Relaxed crystal structures

Yb3BiN (Pm-3m), relaxed in PBE:
{"group": "Pm-3m", "cell": {"a": 4.853}, "sites": [["Yb", "3c", 0, 0.5, 0.5], ["Bi", "1a", 0, 0, 0], ["N", "1b", 0.5, 0.5, 0.5]]}

Yb3SbN (Pm-3m), relaxed in PBE:
{"group": "Pm-3m", "cell": {"a": 4.795}, "sites": [["Yb", "3c", 0, 0.5, 0.5], ["Sb", "1a", 0, 0, 0], ["N", "1b", 0.5, 0.5, 0.5]]}

Eu3BiN (Pm-3m), relaxed in PBE:
{"group": "Pm-3m", "cell": {"a": 5.06}, "sites": [["Eu", "3c", 0, 0.5, 0.5], ["Bi", "1a", 0, 0, 0], ["N", "1b", 0.5, 0.5, 0.5]]}

Y3TlN (Pm-3m), relaxed in PBE:
{"group": "Pm-3m", "cell": {"a": 4.822}, "sites": [["Y", "3c", 0, 0.5, 0.5], ["Tl", "1a", 0, 0, 0], ["N", "1b", 0.5, 0.5, 0.5]]}

Sc2Tl (P63/mmc), relaxed in PBE:
{"group": "P6_3/mmc", "cell": {"a": 5.067, "c": 6.316}, "sites": [["Sc", "2a", 0, 0, 0], ["Sc", "2d", "1/3", "2/3", 0.75], ["Tl", "2c", "1/3", "2/3", 0.25]]}

Sc5Tl3 (P63/mcm), relaxed in PBE:
{"group": "P6_3/mcm", "cell": {"a": 8.54, "c": 6.157}, "sites": [["Sc", "4d", "1/3", "2/3", 0], ["Sc", "6g", 0.2336, 0, 0.25], ["Tl", "6g", 0.6006, 0, 0.25]]}
